Relaxed surfaces of Ir (Cm)

Miller indices refer to the conventional cell with roughly a = 14.0 Å, b = 2.7 Å, c = 13.1 Å, beta = 90.5°. A slab's termination, or an adsorbate's site, needn't be the most stable one. Unless it was free, the lattice is the bulk crystal's, which may come from another functional.

A (001) slab (Ir15), relaxed in r2SCAN with the first 6 atoms held:
15
Lattice="2.691 0 0 -1.3455 7.0181 0 0 0 25.2835" pbc="T T F"
Ir 1.346 2.285 11.6
Ir 1.346 6.968 11.624
Ir 0 4.607 11.673
Ir 0 6.181 13.817
Ir 0 1.59 13.876
Ir 1.346 3.828 13.894
Ir 0 1.499 7.221
Ir 1.346 3.857 7.227
Ir 0 6.178 7.243
Ir 1.346 0.723 9.395
Ir 0 3.062 9.393
Ir 1.346 5.389 9.453
Ir 1.346 0.704 15.998
Ir 1.346 5.456 15.965
Ir 1.346 6.814 18.04

A (201) slab (Ir30), relaxed in r2SCAN with the first 11 atoms held:
30
Lattice="2.691 0 0 -1.3455 14.771 0 0 0 25.7133" pbc="T T F"
Ir 0 10.366 10.548
Ir 1.346 8.265 11.129
Ir 0 5.957 11.223
Ir 1.346 3.597 11.66
Ir 0 1.266 12.002
Ir 0 13.711 12.359
Ir 1.346 7.1 13.355
Ir 0 4.762 13.691
Ir 1.346 2.42 14.063
Ir 0 0.114 14.399
Ir 0 12.633 14.763
Ir 0 3.667 7.268
Ir 1.346 1.407 7.533
Ir 1.346 13.898 7.925
Ir 0 11.633 8.223
Ir 1.346 9.421 8.553
Ir 1.346 4.795 9.238
Ir 0 2.507 9.589
Ir 1.346 0.21 9.949
Ir 1.346 12.649 10.391
Ir 0 8.096 15.378
Ir 1.346 5.843 15.747
Ir 0 3.553 16.107
Ir 1.346 1.188 16.584
Ir 1.346 13.661 16.755
Ir 0 11.369 16.95
Ir 1.346 9.21 17.28
Ir 0 6.913 17.796
Ir 1.346 4.649 18.171
Ir 0 2.421 18.463

A (100) slab (Ir30), relaxed in r2SCAN with the first 11 atoms held:
30
Lattice="2.691 0 0 0 13.0379 0 0 0 28.3908" pbc="T T F"
Ir 0 4.244 11.94
Ir 0 10.96 11.913
Ir 1.346 6.516 12.648
Ir 0 8.702 13.439
Ir 1.346 4.213 14.178
Ir 1.346 10.862 14.213
Ir 0 6.429 14.97
Ir 1.346 2.122 15.782
Ir 1.346 8.643 15.776
Ir 0 4.276 16.531
Ir 0 10.927 16.513
Ir 0 4.37 7.255
Ir 1.346 6.494 7.992
Ir 0 2.176 8.768
Ir 0 8.67 8.786
Ir 1.346 4.328 9.53
Ir 1.346 10.872 9.604
Ir 0 13.027 10.142
Ir 0 6.505 10.346
Ir 1.346 2.127 11.003
Ir 1.346 8.726 11.106
Ir 1.346 6.458 17.319
Ir 1.346 13.001 17.542
Ir 0 2.1 18.025
Ir 0 8.667 18.108
Ir 1.346 4.265 18.888
Ir 1.346 10.902 18.898
Ir 0 6.449 19.617
Ir 1.346 8.575 20.447
Ir 0 10.675 21.067

A (001) slab (Ir15), relaxed in r2SCAN with the first 6 atoms held:
15
Lattice="2.691 0 0 -1.3455 7.0181 0 0 0 25.2297" pbc="T T F"
Ir 1.346 0.797 11.456
Ir 0 3.138 11.483
Ir 1.346 5.476 11.529
Ir 0 0.025 13.698
Ir 1.346 2.36 13.674
Ir 0 4.682 13.748
Ir 0 0.177 7.251
Ir -0.001 1.618 9.221
Ir 0 6.16 9.228
Ir 1.346 3.884 9.334
Ir 0 6.241 15.878
Ir -0.001 1.652 15.963
Ir 1.346 3.881 15.96
Ir 1.345 0.693 18.021
Ir 1.345 5.517 18.03

A (101) slab (Ir45), relaxed in r2SCAN with the first 19 atoms held:
45
Lattice="2.691 0 0 0 19.102 0 0 0 28.6961" pbc="T T F"
Ir 1.346 6.126 11.391
Ir 0 0.319 11.956
Ir 1.346 9.867 11.95
Ir 1.346 13.73 12.418
Ir 0 4.065 12.581
Ir 0 7.773 13.03
Ir 1.346 1.937 13.493
Ir 0 11.627 13.494
Ir 0 15.353 14.05
Ir 1.346 5.688 14.122
Ir 1.346 9.533 14.606
Ir 0 0.138 14.725
Ir 1.346 13.32 15.111
Ir 1.346 17.087 15.562
Ir 0 7.46 15.672
Ir 0 11.255 16.181
Ir 1.346 5.448 16.746
Ir 0 14.996 16.74
Ir 0 18.859 17.208
Ir 0 4.754 7.239
Ir 0 8.607 7.746
Ir 1.346 2.742 8.227
Ir 1.346 6.521 8.621
Ir 0 16.064 9.092
Ir 0 0.721 9.241
Ir 1.346 10.252 9.27
Ir 0 4.43 9.834
Ir 1.346 14.138 9.977
Ir 0 8.188 10.323
Ir 1.346 17.853 10.289
Ir 0 11.964 10.759
Ir 1.346 2.368 10.899
Ir 1.346 9.197 17.378
Ir 1.346 12.934 17.802
Ir 0 7.064 18.296
Ir 1.346 16.748 18.266
Ir 0 10.828 18.909
Ir 1.346 1.216 18.958
Ir 1.346 4.936 19.192
Ir 0 14.632 19.419
Ir 0 18.347 19.949
Ir 0 3.025 20.121
Ir 1.346 12.579 20.446
Ir 1.346 16.333 20.885
Ir 0 10.591 21.394

A (311) slab (Ir75), relaxed in r2SCAN with the first 30 atoms held:
75
Lattice="8.0961 0 0 1.407 13.2382 0 0 0 24.7942" pbc="T T F"
Ir 2.704 4.763 10.64
Ir 5.404 4.79 10.645
Ir 1.352 9.266 10.643
Ir 1.5 0.383 10.742
Ir 8.101 4.835 10.652
Ir 4.127 9.317 10.696
Ir 6.738 9.343 10.65
Ir 2.728 2.303 11.797
Ir 8.057 2.317 11.76
Ir 5.393 2.39 11.793
Ir 1.364 6.836 11.798
Ir 4.058 6.812 11.792
Ir 6.742 6.886 11.796
Ir 2.648 11.282 11.755
Ir 8.139 11.254 11.804
Ir 1.362 4.359 12.937
Ir 4.062 4.385 12.943
Ir 6.759 4.431 12.95
Ir 5.396 8.939 12.947
Ir 8.107 8.862 12.941
Ir 2.785 8.912 12.994
Ir 1.566 13.217 13.039
Ir 1.387 1.899 14.095
Ir 6.716 1.912 14.057
Ir 4.052 1.986 14.09
Ir 2.717 6.408 14.089
Ir 8.118 6.432 14.096
Ir 5.401 6.482 14.093
Ir 6.797 10.849 14.102
Ir 1.306 10.878 14.052
Ir 1.341 7.71 7.338
Ir 6.749 7.694 7.329
Ir 5.211 12.018 7.34
Ir 2.712 3.218 7.377
Ir 5.419 3.267 7.371
Ir 8.092 3.275 7.374
Ir 4.071 7.745 7.359
Ir 2.719 12.063 7.388
Ir 4.033 5.249 8.236
Ir 6.753 5.267 8.22
Ir 1.374 5.257 8.263
Ir 2.664 9.687 8.272
Ir 5.469 9.746 8.343
Ir 8.095 9.693 8.359
Ir 2.925 0.767 8.546
Ir 1.322 2.696 9.497
Ir 4.11 2.672 9.522
Ir 6.749 2.792 9.52
Ir 2.714 7.218 9.53
Ir 5.391 7.207 9.518
Ir 8.088 7.243 9.511
Ir 1.306 11.627 9.498
Ir 3.972 11.641 9.532
Ir 8.118 4.02 15.242
Ir 5.413 4.06 15.228
Ir 6.745 8.434 15.239
Ir 1.445 8.499 15.249
Ir 4.046 8.55 15.25
Ir 2.725 4.045 15.251
Ir 8.194 12.808 15.345
Ir 5.63 12.801 15.51
Ir 5.423 10.478 16.233
Ir 2.721 1.53 16.286
Ir 8.112 1.595 16.335
Ir 8.111 10.394 16.299
Ir 5.438 1.609 16.376
Ir 6.779 6.007 16.428
Ir 1.344 6.008 16.455
Ir 4.094 6.032 16.521
Ir 1.396 3.514 17.431
Ir 6.78 3.537 17.443
Ir 4.055 3.562 17.423
Ir 2.719 7.982 17.422
Ir 5.405 8.036 17.434
Ir 8.154 8.044 17.436

A (31-1) slab (Ir75), relaxed in r2SCAN with the first 27 atoms held:
75
Lattice="8.0961 0 0 -1.2763 13.2514 0 0 0 25.3176" pbc="T T F"
Ir 1.371 9.635 10.852
Ir 4.082 9.56 10.873
Ir 6.856 9.626 10.905
Ir 5.377 11.837 11.216
Ir 2.772 11.827 11.272
Ir 5.571 0.845 11.75
Ir 4.032 3.012 12.034
Ir 1.368 3.092 12.04
Ir 6.8 3.012 12.074
Ir 5.433 5.335 12.431
Ir 0.037 5.362 12.427
Ir 2.734 5.407 12.417
Ir 1.376 7.728 12.779
Ir 4.093 7.681 12.798
Ir 6.788 7.657 12.8
Ir 0.03 10.052 13.147
Ir 2.74 9.978 13.168
Ir 5.515 10.043 13.2
Ir 4.036 12.254 13.511
Ir 1.43 12.244 13.567
Ir 4.23 1.263 14.045
Ir 2.691 3.429 14.329
Ir 0.027 3.51 14.335
Ir 5.458 3.43 14.369
Ir 1.392 5.824 14.712
Ir 4.092 5.753 14.726
Ir 6.792 5.779 14.722
Ir 0.094 0.156 7.366
Ir 1.437 2.166 7.632
Ir 6.697 2.234 7.559
Ir 4.062 2.375 7.595
Ir 0.012 4.527 7.867
Ir 2.706 4.531 7.861
Ir 5.442 4.564 7.861
Ir 1.381 6.785 8.224
Ir 6.788 6.817 8.233
Ir 4.046 6.892 8.219
Ir 5.483 9.089 8.564
Ir 2.691 9.15 8.598
Ir 0.053 9.171 8.658
Ir 6.655 11.36 8.831
Ir 4.066 11.319 9.01
Ir 6.825 0.396 9.438
Ir 0.032 2.604 9.803
Ir 5.398 2.613 9.793
Ir 2.708 2.674 9.782
Ir 1.374 4.946 10.143
Ir 6.779 4.93 10.142
Ir 4.086 4.977 10.134
Ir 0.037 7.235 10.493
Ir 5.43 7.25 10.496
Ir 2.721 7.289 10.485
Ir 0.03 8.134 15.068
Ir 2.748 8.088 15.083
Ir 5.448 8.077 15.1
Ir 1.413 10.368 15.417
Ir 6.792 10.467 15.426
Ir 4.164 10.441 15.505
Ir 0.079 12.622 15.787
Ir 2.729 12.67 15.79
Ir 2.951 1.704 16.344
Ir 1.359 3.9 16.57
Ir 4.088 3.904 16.602
Ir 6.793 3.991 16.567
Ir 2.75 6.167 16.992
Ir 5.454 6.215 17.014
Ir 0.042 6.258 16.99
Ir 1.417 8.521 17.359
Ir 4.087 8.486 17.355
Ir 6.784 8.529 17.368
Ir 5.437 10.857 17.65
Ir 0.068 10.719 17.71
Ir 2.791 10.816 17.703
Ir 6.809 12.918 17.847
Ir 1.271 13.044 17.963
